Relaxed crystal structures

Ba4BiSe3 (Pm-3m), relaxed in r2SCAN+rVV10:
{"group": "Pm-3m", "cell": {"a": 6.746}, "sites": [["Bi", "1a", 0, 0, 0], ["Se", "3c", 0, 0.5, 0.5], ["Ba", "1b", 0.5, 0.5, 0.5], ["Ba", "3d", 0.5, 0, 0]]}

Na6BiS2 (P-3m1), relaxed in r2SCAN+rVV10:
{"group": "P-3m1", "cell": {"a": 4.678, "c": 12.339}, "sites": [["Bi", "1a", 0, 0, 0], ["S", "2d", "1/3", "2/3", 0.3503], ["Na", "2c", 0, 0, 0.2759], ["Na", "2d", "1/3", "2/3", 0.1238], ["Na", "2d", "1/3", "2/3", 0.5769]]}

La5Se4S4 (I-4), relaxed in r2SCAN+rVV10:
{"group": "I-4", "cell": {"a": 8.818, "c": 8.977}, "sites": [["La", "2d", 0, 0.5, 0.75], ["La", "8g", 0.3715, 0.7386, 0.8645], ["S", "8g", 0.0819, 0.815, 0.6804], ["Se", "8g", 0.3273, 0.0645, 0.9557]]}

La4ThSe4S4 (I-4), relaxed in r2SCAN+rVV10:
{"group": "I-4", "cell": {"a": 8.796, "c": 8.885}, "sites": [["Th", "2d", 0, 0.5, 0.75], ["La", "8g", 0.3715, 0.7467, 0.8659], ["S", "8g", 0.0757, 0.8086, 0.6837], ["Se", "8g", 0.3218, 0.0723, 0.959]]}

Sc5Se6S2 (P4332), relaxed in r2SCAN+rVV10:
{"group": "P4_332", "cell": {"a": 10.733}, "sites": [["Sc", "4a", 0.125, 0.125, 0.125], ["Sc", "4b", 0.625, 0.625, 0.625], ["Sc", "12d", 0.125, 0.3847, 0.8653], ["S", "8c", 0.3831, 0.3831, 0.3831], ["Se", "24e", 0.1221, 0.1255, 0.3733]]}

Ti2Se3S (R-3m), relaxed in r2SCAN:
{"group": "R-3m", "cell": {"a": 7.137, "c": 17.83}, "sites": [["Ti", "3a", 0, 0, 0], ["Ti", "9d", 0.5, 0, 0.5], ["S", "6c", 0, 0, 0.2396], ["Se", "18h", 0.1687, 0.8313, 0.0826]]}

Sc5Se2S6 (P4332), relaxed in r2SCAN+rVV10:
{"group": "P4_332", "cell": {"a": 10.425}, "sites": [["Sc", "4a", 0.125, 0.125, 0.125], ["Sc", "4b", 0.625, 0.625, 0.625], ["Sc", "12d", 0.125, 0.3761, 0.8739], ["Se", "8c", 0.3704, 0.3704, 0.3704], ["S", "24e", 0.119, 0.1211, 0.3727]]}

Y5Se6S2 (P4332), relaxed in r2SCAN:
{"group": "P4_332", "cell": {"a": 11.504}, "sites": [["Y", "4a", 0.125, 0.125, 0.125], ["Y", "4b", 0.625, 0.625, 0.625], ["Y", "12d", 0.125, 0.3848, 0.8652], ["S", "8c", 0.386, 0.386, 0.386], ["Se", "24e", 0.1184, 0.1229, 0.3728]]}

Lu5Se6S2 (P4332), relaxed in r2SCAN:
{"group": "P4_332", "cell": {"a": 11.206}, "sites": [["Lu", "4a", 0.125, 0.125, 0.125], ["Lu", "4b", 0.625, 0.625, 0.625], ["Lu", "12d", 0.125, 0.3849, 0.8651], ["S", "8c", 0.3846, 0.3846, 0.3846], ["Se", "24e", 0.1197, 0.1239, 0.373]]}

Lu5Se6S2 (P4332), relaxed in r2SCAN+rVV10:
{"group": "P4_332", "cell": {"a": 11.124}, "sites": [["Lu", "4a", 0.125, 0.125, 0.125], ["Lu", "4b", 0.625, 0.625, 0.625], ["Lu", "12d", 0.125, 0.3853, 0.8647], ["S", "8c", 0.3828, 0.3828, 0.3828], ["Se", "24e", 0.1208, 0.1252, 0.3734]]}

Sc5Se6S2 (P21), relaxed in r2SCAN:
{"group": "P2_1", "cell": {"a": 10.81, "b": 10.831, "c": 11.997, "beta": 116.53}, "sites": [["Sc", "2a", 0.9461, 0.1189, 0.1233], ["Sc", "2a", 0.1808, 0.3675, 0.1135], ["Sc", "2a", 0.4353, 0.625, 0.1224], ["Sc", "2a", 0.7025, 0.8771, 0.1331], ["Sc", "2a", 0.6908, 0.3751, 0.1302], ["Sc", "2a", 0.0606, 0.3768, 0.3851], ["Sc", "2a", 0.3145, 0.1188, 0.3621], ["Sc", "2a", 0.309, 0.6348, 0.3848], ["Sc", "2a", 0.5598, 0.8861, 0.3715], ["Sc", "2a", 0.8179, 0.6242, 0.3773], ["S", "2a", 0.9244, 0.8871, 0.1172], ["S", "2a", 0.1814, 0.1375, 0.1319], ["S", "2a", 0.5562, 0.1152, 0.3834], ["S", "2a", 0.8001, 0.8628, 0.3733], ["Se", "2a", 0.9389, 0.3736, 0.1307], ["Se", "2a", 0.1903, 0.621, 0.1299], ["Se", "2a", 0.4355, 0.377, 0.12], ["Se", "2a", 0.4421, 0.8734, 0.1221], ["Se", "2a", 0.6927, 0.1274, 0.1267], ["Se", "2a", 0.6877, 0.6251, 0.1265], ["Se", "2a", 0.0678, 0.1269, 0.3757], ["Se", "2a", 0.3097, 0.3768, 0.3742], ["Se", "2a", 0.5605, 0.6285, 0.3766], ["Se", "2a", 0.0632, 0.622, 0.3795], ["Se", "2a", 0.8123, 0.3792, 0.3756], ["Se", "2a", 0.3149, 0.8754, 0.3732]]}

Sc5Se6S2 (P21), relaxed in r2SCAN+rVV10:
{"group": "P2_1", "cell": {"a": 10.768, "b": 10.767, "c": 11.887, "beta": 116.82}, "sites": [["Sc", "2a", 0.9491, 0.1189, 0.1326], ["Sc", "2a", 0.1771, 0.3678, 0.1094], ["Sc", "2a", 0.4352, 0.6241, 0.1199], ["Sc", "2a", 0.7036, 0.8753, 0.1345], ["Sc", "2a", 0.6915, 0.3744, 0.1336], ["Sc", "2a", 0.0601, 0.3741, 0.3829], ["Sc", "2a", 0.3086, 0.1219, 0.3611], ["Sc", "2a", 0.305, 0.6346, 0.3768], ["Sc", "2a", 0.5608, 0.8833, 0.3713], ["Sc", "2a", 0.8211, 0.6224, 0.3848], ["S", "2a", 0.9288, 0.8857, 0.1236], ["S", "2a", 0.1796, 0.1364, 0.129], ["Se", "2a", 0.562, 0.1267, 0.3748], ["S", "2a", 0.8019, 0.8626, 0.3754], ["Se", "2a", 0.9365, 0.375, 0.1276], ["Se", "2a", 0.1878, 0.6226, 0.1245], ["Se", "2a", 0.4348, 0.3756, 0.1208], ["Se", "2a", 0.441, 0.8735, 0.1213], ["Se", "2a", 0.6936, 0.1261, 0.1313], ["Se", "2a", 0.6903, 0.6241, 0.1292], ["S", "2a", 0.076, 0.1348, 0.376], ["Se", "2a", 0.3116, 0.3791, 0.3728], ["Se", "2a", 0.5605, 0.6263, 0.3771], ["Se", "2a", 0.0636, 0.6232, 0.3797], ["Se", "2a", 0.815, 0.3774, 0.3809], ["Se", "2a", 0.3137, 0.877, 0.371]]}

Sc5Se5S3 (P21), relaxed in r2SCAN+rVV10:
{"group": "P2_1", "cell": {"a": 10.682, "b": 10.669, "c": 11.869, "beta": 116.41}, "sites": [["Sc", "2a", 0.9498, 0.1189, 0.1329], ["Sc", "2a", 0.1777, 0.3687, 0.1112], ["Sc", "2a", 0.4345, 0.6269, 0.1228], ["Sc", "2a", 0.7037, 0.8769, 0.1354], ["Sc", "2a", 0.692, 0.3772, 0.133], ["Sc", "2a", 0.061, 0.3811, 0.3827], ["Sc", "2a", 0.3076, 0.115, 0.3633], ["Sc", "2a", 0.2917, 0.6491, 0.378], ["Sc", "2a", 0.5574, 0.8848, 0.3739], ["Sc", "2a", 0.8315, 0.6258, 0.3855], ["S", "2a", 0.9293, 0.8845, 0.1226], ["S", "2a", 0.1817, 0.1356, 0.1305], ["Se", "2a", 0.561, 0.1304, 0.3749], ["S", "2a", 0.8017, 0.8658, 0.3751], ["Se", "2a", 0.9361, 0.376, 0.1263], ["Se", "2a", 0.1851, 0.6258, 0.1237], ["Se", "2a", 0.435, 0.376, 0.1212], ["Se", "2a", 0.4397, 0.8773, 0.1217], ["Se", "2a", 0.6908, 0.1277, 0.1294], ["Se", "2a", 0.6896, 0.6265, 0.1287], ["S", "2a", 0.0738, 0.1366, 0.3757], ["Se", "2a", 0.3111, 0.3835, 0.3716], ["Se", "2a", 0.5581, 0.628, 0.3767], ["S", "2a", 0.0621, 0.6172, 0.38], ["Se", "2a", 0.813, 0.3792, 0.3794], ["S", "2a", 0.3217, 0.8804, 0.372]]}

Sc5Se6S2 (R-3m), relaxed in r2SCAN+rVV10:
{"group": "R-3m", "cell": {"a": 7.54, "c": 18.693}, "sites": [["Sc", "3a", 0, 0, 0], ["Sc", "3b", 0, 0, 0.5], ["Sc", "9d", 0.5, 0, 0.5], ["S", "6c", 0, 0, 0.2367], ["Se", "18h", 0.1689, 0.8311, 0.0815]]}

Sc5Se6S2 (Immm), relaxed in r2SCAN+rVV10:
{"group": "Immm", "cell": {"a": 18.928, "b": 11.995, "c": 5.334}, "sites": [["Sc", "4g", 0, 0.3405, 0], ["Sc", "8n", 0.2029, 0.3417, 0], ["Sc", "8n", 0.4053, 0.3438, 0], ["S", "4i", 0, 0, 0.3045], ["S", "4h", 0, 0.3048, 0.5], ["Se", "4f", 0.3039, 0.5, 0], ["Se", "4f", 0.0997, 0.5, 0], ["Se", "8n", 0.3029, 0.184, 0], ["Se", "8n", 0.1034, 0.1895, 0]]}
